Relaxed crystal structures

HfZr3O (R3), relaxed in r2SCAN+rVV10:
{"group": "R3", "cell": {"a": 5.612, "c": 30.912}, "sites": [["Zr", "9b", 0.3341, 0.0077, 0.0417], ["Hf", "9b", 0.6661, 0.002, 0.1256], ["Zr", "9b", 0.3294, -0.0009, 0.2064], ["Zr", "9b", 0.6753, 0.0071, 0.2917], ["O", "3a", 0, 0, 0], ["O", "3a", 0, 0, 0.2492], ["O", "3a", 0, 0, 0.7513]]}

Zr3AlN (Pm-3m), relaxed in r2SCAN+rVV10:
{"group": "Pm-3m", "cell": {"a": 4.446}, "sites": [["Al", "1a", 0, 0, 0], ["Zr", "3c", 0, 0.5, 0.5], ["N", "1b", 0.5, 0.5, 0.5]]}

Zr3AlC (Pm-3m), relaxed in r2SCAN+rVV10:
{"group": "Pm-3m", "cell": {"a": 4.51}, "sites": [["Al", "1a", 0, 0, 0], ["Zr", "3c", 0, 0.5, 0.5], ["C", "1b", 0.5, 0.5, 0.5]]}
